Relaxed point defects in Au2InGaO4 (P-3m1)

Each is one defect in a periodic cell, named by the atoms that it adds and removes. Nearby atoms may have rearranged, and its site needn't be the most stable one. Unless it was free, the lattice is the bulk crystal's, which may come from another functional.

Au in place of one O atom (Au19Ga9In9O35, charge +1), loosely relaxed in r2SCAN:
72
Lattice="9.458 0 0 4.729 8.1909 0 0 0 12.4033" pbc="T T T"
In 3.225 5.426 0.03
In 7.96 8.151 0.009
In 8.034 2.65 0.245
O 3.264 1.817 1.072
O 4.818 4.515 1.105
O 11.098 4.498 1.099
O 7.953 4.596 1.143
O 6.368 7.201 1.08
O 9.538 7.24 1.126
O 12.69 7.265 1.1
O 6.313 1.754 1.158
Au 9.984 1.511 1.89
Au 3.132 1.849 3.139
Au 6.254 7.308 3.149
Au 6.057 1.735 3.205
Au 11.024 4.511 3.166
Au 4.726 4.552 3.161
Au 7.801 4.877 3.165
Au 9.479 7.28 3.176
Au 12.628 7.317 3.167
Au 8.513 2.489 3.754
O 3.092 1.839 5.208
O 4.672 4.57 5.222
O 10.968 4.557 5.232
O 7.799 4.711 5.241
O 6.246 7.318 5.213
O 9.406 7.308 5.23
O 12.552 7.312 5.232
O 6.167 1.807 5.274
O 9.51 1.756 5.41
Ga 12.546 5.479 6.147
Ga 3.098 0.025 6.178
Ga 6.234 0.009 6.212
Ga 4.657 2.745 6.186
Ga 10.997 2.741 6.211
Ga 6.246 5.506 6.182
Ga 9.394 5.501 6.194
Ga 14.141 8.189 6.215
Ga 7.809 2.741 6.338
O 1.576 0.904 7.146
O 4.656 0.926 7.133
O 3.104 3.659 7.1
O 6.252 3.673 7.134
O 9.38 3.696 7.131
O 4.676 6.386 7.096
O 7.824 6.421 7.131
O 10.984 6.382 7.112
O 7.791 0.913 7.156
Au 1.618 0.888 9.179
Au 4.727 0.897 9.19
Au 7.871 0.924 9.23
Au 6.357 3.618 9.228
Au 9.433 3.636 9.215
Au 3.184 3.654 9.157
Au 4.731 6.342 9.152
Au 7.897 6.38 9.185
Au 11.052 6.354 9.184
O 1.674 0.858 11.221
O 4.793 0.861 11.247
O 3.274 3.645 11.213
O 4.792 6.275 11.208
O 7.964 6.351 11.243
O 7.948 0.925 11.295
O 6.486 3.54 11.305
O 9.488 3.583 11.288
O 11.124 6.328 11.25
In 1.698 2.724 12.224
In 4.799 8.096 12.221
In 4.84 2.702 12.326
In 6.393 5.393 12.313
In 9.535 5.431 12.355
In 11.1 8.153 12.363

In in place of one O atom (Au18Ga9In10O35, charge +1), loosely relaxed in r2SCAN:
72
Lattice="9.458 0 0 4.729 8.1909 0 0 0 12.4033" pbc="T T T"
In 3.182 5.437 0.064
In 7.965 2.653 0.444
O 3.175 1.798 1.095
O 11.057 4.416 1.08
O 4.769 4.516 1.127
O 6.343 7.24 1.098
O 9.511 7.234 1.131
O 12.714 7.31 1.088
O 6.161 1.747 1.182
O 7.895 4.659 1.189
In 1.066 1.208 2.118
Au 11.018 4.516 3.148
Au 6.043 1.771 3.237
Au 3.325 1.932 3.186
Au 8.599 2.205 3.207
Au 4.72 4.572 3.193
Au 7.898 4.767 3.248
Au 6.312 7.07 3.179
Au 9.476 7.277 3.189
Au 12.631 7.307 3.151
O 3.142 1.88 5.218
O 10.979 4.59 5.217
O 6.27 7.275 5.213
O 9.425 7.317 5.247
O 12.557 7.327 5.217
O 6.218 1.861 5.28
O 4.702 4.585 5.256
O 7.842 4.619 5.297
O 9.367 1.879 5.368
Ga 3.127 0.034 6.162
Ga 6.258 0.037 6.223
Ga 9.391 0.064 6.166
Ga 4.688 2.781 6.235
Ga 10.955 2.78 6.167
Ga 6.267 5.502 6.23
Ga 9.422 5.508 6.229
Ga 12.565 5.506 6.158
Ga 7.852 2.773 6.286
O 1.568 0.932 7.03
O 4.672 0.948 7.128
O 3.098 3.683 7.094
O 4.682 6.428 7.091
O 7.841 6.434 7.132
O 11.006 6.405 7.13
O 7.792 0.921 7.176
O 6.268 3.684 7.183
O 9.431 3.727 7.186
Au 1.66 0.867 9.054
Au 3.159 3.676 9.144
Au 4.703 6.354 9.145
Au 4.737 0.903 9.184
Au 7.822 0.965 9.249
Au 7.894 6.367 9.189
Au 11.04 6.366 9.208
Au 6.337 3.63 9.275
Au 9.382 3.649 9.258
O 1.745 0.799 11.072
O 4.785 0.873 11.244
O 3.219 3.666 11.202
O 4.744 6.286 11.208
O 7.935 6.313 11.244
O 7.867 1.016 11.335
O 9.341 3.562 11.342
O 11.084 6.326 11.276
O 6.443 3.548 11.356
In 1.612 2.677 12.066
In 4.783 8.168 12.085
In 4.768 2.718 12.313
In 6.339 5.407 12.333
In 7.967 8.123 12.347
In 9.5 5.41 12.392
In 11.079 8.156 12.393

In in place of one O atom (Au18Ga9In10O35, charge +3), loosely relaxed in r2SCAN:
72
Lattice="9.458 0 0 4.729 8.1909 0 0 0 12.4033" pbc="T T T"
In 3.143 0.001 0.033
In 4.728 2.736 0.018
In 9.456 5.442 0.035
In 3.158 5.452 0.03
In 9.432 0.01 0.099
In 7.887 2.69 0.154
O 3.209 1.806 1.191
O 6.246 1.78 1.178
O 7.887 4.539 1.184
O 4.742 4.556 1.151
O 11.05 4.6 1.199
O 6.29 7.304 1.173
O 9.44 7.265 1.16
O 12.567 7.265 1.169
In 10.779 2.574 1.674
Au 8.885 1.554 2.978
Au 6.218 1.776 3.231
Au 7.877 4.537 3.237
Au 4.758 4.566 3.207
Au 9.414 7.249 3.215
Au 12.553 7.241 3.223
Au 6.285 7.292 3.227
Au 3.352 1.743 3.283
Au 11.069 4.758 3.291
O 3.144 1.809 5.304
O 6.264 1.798 5.278
O 9.408 1.8 5.266
O 7.856 4.542 5.279
O 4.732 4.556 5.259
O 11.016 4.553 5.312
O 6.286 7.266 5.272
O 9.429 7.265 5.274
O 12.569 7.264 5.272
Ga 9.421 0.008 6.18
Ga 4.727 2.726 6.221
Ga 7.866 2.702 6.188
Ga 10.973 2.701 6.174
Ga 6.288 5.455 6.215
Ga 9.426 5.464 6.228
Ga 12.604 5.467 6.221
Ga 7.865 8.169 6.221
Ga 11.004 8.176 6.258
O 1.552 0.876 7.129
O 9.406 3.647 7.143
O 3.173 3.654 7.117
O 4.705 0.897 7.174
O 7.839 0.89 7.184
O 6.29 3.629 7.172
O 4.708 6.375 7.166
O 7.862 6.366 7.176
O 11.01 6.364 7.177
Au 3.491 3.831 9.111
Au 1.512 0.544 9.15
Au 4.704 0.901 9.227
Au 6.31 3.619 9.234
Au 9.091 3.757 9.166
Au 4.702 6.387 9.227
Au 7.902 6.39 9.236
Au 11.01 6.355 9.231
Au 7.857 0.9 9.258
In 1.597 2.747 10.491
O 3.291 3.718 11.213
O 1.533 0.825 11.298
O 4.696 0.917 11.284
O 7.899 0.926 11.348
O 6.351 3.606 11.31
O 9.354 3.629 11.313
O 11.029 6.326 11.288
O 4.724 6.408 11.299
O 7.895 6.373 11.294
In 6.31 5.46 12.395
In 11.003 8.168 12.392

In in place of one O atom (Au18Ga9In10O35, charge +2, atomic moments summing to 0.8 μB), loosely relaxed in r2SCAN:
72
Lattice="9.458 0 0 4.729 8.1909 0 0 0 12.4033" pbc="T T T"
In 3.171 5.45 0.075
In 7.939 2.678 0.38
O 3.126 1.816 1.082
O 11.043 4.426 1.089
O 4.766 4.532 1.133
O 6.306 7.295 1.092
O 9.485 7.254 1.132
O 12.7 7.33 1.094
O 6.162 1.76 1.189
O 7.888 4.664 1.194
In 1.15 1.18 2.168
Au 6.066 1.763 3.237
Au 3.363 1.987 3.207
Au 8.604 2.198 3.183
Au 11.014 4.509 3.158
Au 4.731 4.57 3.193
Au 7.91 4.734 3.244
Au 6.29 7.023 3.199
Au 9.459 7.275 3.188
Au 12.62 7.323 3.16
O 3.154 1.87 5.229
O 4.71 4.578 5.244
O 10.991 4.576 5.216
O 6.279 7.262 5.222
O 9.427 7.305 5.238
O 12.565 7.318 5.217
O 6.231 1.843 5.269
O 9.386 1.858 5.315
O 7.855 4.601 5.283
Ga 3.135 0.018 6.175
Ga 6.265 0.022 6.224
Ga 9.403 0.049 6.173
Ga 4.698 2.77 6.24
Ga 10.972 2.766 6.173
Ga 6.275 5.486 6.234
Ga 9.431 5.492 6.229
Ga 12.573 5.496 6.166
Ga 7.864 2.754 6.266
O 1.569 0.925 7.045
O 4.684 0.935 7.127
O 3.112 3.677 7.096
O 4.689 6.415 7.095
O 7.851 6.413 7.133
O 11.009 6.394 7.128
O 7.814 0.918 7.162
O 6.28 3.67 7.17
O 9.439 3.697 7.169
Au 1.618 0.885 9.083
Au 3.169 3.679 9.144
Au 4.708 6.352 9.146
Au 4.726 0.906 9.182
Au 7.837 0.963 9.238
Au 9.393 3.637 9.244
Au 7.888 6.371 9.188
Au 11.04 6.366 9.209
Au 6.346 3.627 9.264
O 1.681 0.838 11.131
O 4.767 0.894 11.244
O 3.229 3.688 11.207
O 4.736 6.278 11.213
O 7.917 6.33 11.25
O 7.866 1.015 11.334
O 9.348 3.576 11.34
O 11.073 6.338 11.288
O 6.435 3.561 11.352
In 1.62 2.729 12.064
In 4.744 8.146 12.086
In 4.765 2.731 12.311
In 6.332 5.417 12.328
In 7.956 8.14 12.328
In 9.487 5.428 12.39
In 11.058 8.171 12.387

In in place of one Au atom (Au17Ga9In10O36, charge +1, atomic moments summing to 0.9 μB), loosely relaxed in r2SCAN:
72
Lattice="9.458 0 0 4.729 8.1909 0 0 0 12.4033" pbc="T T T"
In 3.155 0.001 0.006
In 4.731 2.733 0.013
In 3.154 5.46 0.015
In 6.31 5.461 0.02
In 9.461 5.459 0.006
In 11.03 8.188 0.005
O 3.134 1.832 1.139
O 6.323 1.823 1.142
O 9.458 1.823 1.054
O 7.889 4.525 1.145
O 11.035 4.528 1.142
O 6.288 7.301 1.144
O 12.622 7.296 1.142
O 4.733 4.554 1.164
O 9.453 7.277 1.162
Au 3.105 1.836 3.195
Au 6.342 1.814 3.197
In 9.513 1.895 3.176
Au 7.899 4.49 3.199
Au 11.025 4.508 3.198
Au 4.734 4.558 3.207
Au 6.264 7.335 3.197
Au 9.443 7.273 3.206
Au 12.619 7.324 3.195
O 3.145 1.819 5.254
O 6.31 1.814 5.254
O 9.458 1.815 5.312
O 7.885 4.536 5.255
O 11.035 4.542 5.256
O 4.733 4.55 5.252
O 6.3 7.289 5.251
O 9.454 7.273 5.252
O 12.608 7.284 5.252
Ga 1.578 2.73 6.249
Ga 4.731 2.727 6.209
Ga 7.88 2.727 6.243
Ga 6.307 5.461 6.208
Ga 9.458 5.461 6.217
Ga 12.61 5.462 6.211
Ga 7.883 8.188 6.215
Ga 11.032 8.188 6.214
Ga 14.185 8.19 6.238
O 1.593 0.902 7.146
O 4.728 0.909 7.135
O 7.867 0.902 7.145
O 3.157 3.642 7.135
O 6.305 3.64 7.136
O 9.46 3.659 7.145
O 4.729 6.371 7.135
O 7.877 6.369 7.135
O 11.035 6.372 7.137
Au 1.596 0.897 9.201
Au 4.725 0.909 9.216
Au 7.856 0.899 9.2
Au 3.168 3.652 9.208
Au 6.288 3.652 9.21
Au 9.455 3.671 9.201
Au 4.728 6.36 9.21
Au 7.876 6.371 9.218
Au 11.031 6.373 9.217
O 9.457 3.665 11.25
O 1.6 0.894 11.251
O 4.73 0.913 11.29
O 7.858 0.895 11.251
O 3.174 3.652 11.274
O 6.289 3.653 11.277
O 4.733 6.349 11.279
O 7.882 6.368 11.293
O 11.038 6.367 11.29
In 1.581 2.732 12.324
In 7.877 2.73 12.331
In 4.728 8.189 12.336
